Relaxed structures from a DFT study of gaseous ZnEt(OtBu); name: (tert-butoxo)(ethyl)zinc

They can include metastable forms and fragments. An ion may have rearranged or come apart. Learned potentials proposed many of the starting structures.

The neutral form of ZnEt(OtBu) (6 C, 14 H, 1 O and 1 Zn atoms, singlet), relaxed in ωB97X-D3(BJ):
22
pbc="F F F"
Zn 1.046 -0.719 -0.839
C 1.261 0.842 -3.304
C 1.688 -0.482 -2.651
H 1.648 0.934 -4.334
H 0.164 0.937 -3.363
H 1.629 1.716 -2.742
H 1.335 -1.335 -3.256
H 2.789 -0.561 -2.639
C -1.844 -0.55 0.717
C -0.53 -0.289 1.466
C -0.632 -0.807 2.904
C -0.215 1.213 1.468
O 0.527 -1.001 0.842
H -1.778 -0.172 -0.32
H -2.046 -1.631 0.677
H -2.699 -0.05 1.201
H -0.834 -1.889 2.898
H -1.438 -0.3 3.46
H 0.32 -0.64 3.431
H 0.75 1.394 1.966
H -0.993 1.796 1.986
H -0.147 1.594 0.432

The cation of ZnEt(OtBu) (6 C, 14 H, 1 O and 1 Zn atoms, charge +1, doublet), relaxed in ωB97X-D3(BJ):
22
pbc="F F F"
Zn -0.322 -0.908 1.27
C -1.944 -3.084 0.217
C -1.405 -2.483 1.522
H -2.547 -3.98 0.436
H -1.136 -3.397 -0.463
H -2.594 -2.383 -0.329
H -2.222 -2.195 2.203
H -0.777 -3.204 2.071
C -0.217 2.397 -0.104
C 0.95 1.293 -0.189
C 2.299 2.015 -0.211
C 0.701 0.366 -1.376
O 0.757 0.673 1.02
H -0.107 2.963 -1.042
H -1.206 1.92 -0.068
H -0.062 3.048 0.763
H 2.417 2.655 0.675
H 2.374 2.633 -1.117
H 3.11 1.271 -0.223
H -0.308 -0.08 -1.341
H 0.783 0.918 -2.323
H 1.456 -0.436 -1.39

The anion of ZnEt(OtBu) (6 C, 14 H, 1 O and 1 Zn atoms, charge -1, doublet), relaxed in ωB97X-D3(BJ):
22
pbc="F F F"
Zn 1.842 -0.1 -0.218
C 1.379 -0.994 -3.034
C 2.516 -0.629 -2.07
H 1.726 -1.266 -4.054
H 0.79 -1.847 -2.655
H 0.663 -0.161 -3.143
H 3.226 -1.473 -1.967
H 3.11 0.214 -2.475
C -2.319 0.307 0.647
C -0.837 0.35 1.072
C -0.612 -0.663 2.211
C -0.503 1.766 1.583
O -0.062 0.028 -0.037
H -2.488 1.024 -0.174
H -2.564 -0.7 0.271
H -3.002 0.553 1.481
H -0.841 -1.68 1.85
H -1.244 -0.45 3.094
H 0.446 -0.643 2.519
H 0.556 1.809 1.884
H -1.131 2.06 2.445
H -0.654 2.496 0.77
